Relaxed crystal structures

MgS4 (C2), relaxed in r2SCAN+rVV10:
{"group": "C2", "cell": {"a": 6.603, "b": 5.051, "c": 7.288, "beta": 109.62}, "sites": [["Mg", "2a", 0, 0, 0], ["S", "4c", 0.3501, 0.1958, 0.185], ["S", "4c", 0.3525, 0.4824, 0.3992]]}
